Relaxed point defects in Zr2BeAl3 (R-3m)

Each is one defect in a periodic cell, named by the atoms that it adds and removes. Nearby atoms may have rearranged, and its site needn't be the most stable one. Unless it was free, the lattice is the bulk crystal's, which may come from another functional.

One Zr vacancy (Al24Be8Zr15), relaxed in r2SCAN:
47
Lattice="-5.252 3.0322 8.327 -5.252 -3.0322 -8.327 0 -6.0645 8.327" pbc="T T T"
Zr -5.252 -3.032 -0.646
Be -7.877 -4.548 0.01
Be -2.627 -4.548 0.01
Be -5.252 -0.001 0.01
Zr -5.252 -6.068 0.525
Zr -7.881 -1.514 0.525
Zr -2.623 -1.514 0.525
Al -7.869 -6.063 2.09
Al -2.635 -6.063 2.09
Al -9.185 -3.783 2.09
Al -6.562 -3.789 2.082
Al -3.942 -3.789 2.082
Al -1.319 -3.783 2.09
Al -5.252 -1.52 2.082
Al -6.568 0.75 2.09
Al -3.936 0.75 2.09
Zr -5.252 -6.196 3.683
Zr -7.991 -1.451 3.683
Zr -2.512 -1.451 3.683
Be -5.252 -3.032 4.163
Zr -7.879 -4.549 4.686
Zr -2.625 -4.549 4.686
Zr -5.252 0.002 4.686
Al -5.252 -4.549 6.23
Al -6.565 -2.274 6.23
Al -3.939 -2.274 6.23
Al -6.592 -6.794 6.271
Al -3.912 -6.794 6.271
Al -9.18 -2.311 6.271
Al -1.324 -2.311 6.271
Al -7.84 0.009 6.271
Al -2.664 0.009 6.271
Zr -7.872 -4.545 7.805
Zr -2.632 -4.545 7.805
Zr -5.252 -0.007 7.805
Zr -5.252 -3.032 8.851
Al -9.185 -5.303 10.353
Al -1.319 -5.303 10.353
Al -5.252 1.51 10.353
Zr -5.252 -3.032 11.966
Be -7.774 -4.488 12.488
Be -2.73 -4.488 12.488
Be -5.252 -0.12 12.488
Al -6.556 -3.785 14.58
Al -3.948 -3.785 14.58
Al -5.252 -1.527 14.58
Be -5.252 -3.032 16.633

One Be vacancy (Al24Be7Zr16, net moment 7.5 μB), relaxed in r2SCAN:
47
Lattice="-5.252 3.0322 8.327 -5.252 -3.0322 -8.327 0 -6.0645 8.327" pbc="T T T"
Al -3.936 -2.273 -6.243
Be -2.626 -1.516 -4.163
Zr -5.252 -3.032 -3.645
Al -6.56 -5.298 -2.09
Al -3.944 -5.298 -2.09
Al -7.868 -3.033 -2.09
Al -2.636 -3.033 -2.09
Al -6.56 -0.767 -2.09
Al -3.944 -0.767 -2.09
Al -1.316 -0.76 -2.084
Zr -5.252 -3.032 -0.517
Be -2.626 -4.548 0
Be -5.252 0 0
Zr -5.252 -6.029 0.53
Zr -7.847 -1.534 0.53
Zr -2.657 -1.534 0.53
Al -6.568 -3.792 2.084
Al -3.936 -3.792 2.084
Al -5.252 -1.513 2.084
Al 0 -1.519 2.084
Al -1.316 0.76 2.084
Zr -5.252 -6.064 3.63
Zr -7.877 -1.516 3.63
Zr -2.626 -1.516 3.63
Be -5.252 -3.032 4.163
Be 0 -3.032 4.163
Be -2.626 1.516 4.163
Zr -7.877 -4.548 4.697
Zr -2.626 -4.548 4.697
Zr -5.252 -0.001 4.697
Al -5.252 -4.551 6.243
Al 0 -4.545 6.243
Al -6.568 -2.273 6.243
Al -3.936 -2.273 6.243
Al -3.936 2.273 6.243
Zr -7.847 -4.531 7.797
Zr -2.657 -4.531 7.797
Zr -5.252 -0.035 7.797
Be -2.626 -1.516 8.327
Zr -5.252 -3.032 8.844
Al -6.56 -5.298 10.417
Al -3.944 -5.298 10.417
Al -7.868 -3.032 10.417
Al -2.636 -3.032 10.417
Al -6.56 -0.767 10.417
Al -3.944 -0.767 10.417
Zr -5.252 -3.032 11.972

One Al vacancy (Al23Be8Zr16, net moment 7.4 μB), relaxed in r2SCAN:
47
Lattice="-5.252 3.0322 8.327 -5.252 -3.0322 -8.327 0 -6.0645 8.327" pbc="T T T"
Be -5.252 -6.068 -4.153
Zr -5.277 -3.031 -3.651
Al -3.914 -5.23 -2.061
Al -3.914 -0.835 -2.103
Zr -5.277 -3.034 -0.512
Be -7.878 -4.541 0
Zr -5.25 -6.05 0.516
Zr -7.878 -1.519 0.527
Zr -2.626 -1.519 0.512
Al -2.626 -6.064 2.082
Al -9.19 -3.787 2.091
Al -6.566 -3.787 2.091
Al -3.938 -3.794 2.089
Al -1.314 -3.794 2.089
Al -5.252 -1.516 2.082
Al 0 -1.516 2.082
Al -3.938 0.754 2.072
Al -1.314 0.754 2.072
Zr -5.25 -6.079 3.648
Zr -2.626 -1.513 3.637
Zr -7.878 -1.513 3.652
Be -2.626 -7.503 4.131
Be -5.252 -3.036 4.174
Be -2.626 1.509 4.164
Zr -2.626 -4.551 4.688
Zr -7.878 -4.526 4.686
Zr -5.227 0.002 4.676
Al -9.191 -6.811 6.25
Al -6.565 -6.811 6.25
Al -5.252 -4.548 6.245
Al 0 -4.548 6.245
Al -3.939 -2.286 6.241
Al -1.313 -2.286 6.241
Al -2.626 0 6.245
Al -6.59 2.198 6.224
Al -6.59 -2.198 6.266
Zr -2.626 -4.571 7.804
Zr -7.878 -4.546 7.802
Zr -5.227 -0.002 7.815
Be -5.252 -6.061 8.317
Be -7.878 -1.594 8.36
Zr -5.254 -3.018 8.843
Al -9.19 -5.303 10.402
Al -6.566 -5.303 10.402
Al -2.626 -3.032 10.409
Zr -5.254 -3.047 11.975
Be -5.252 -3.028 16.644
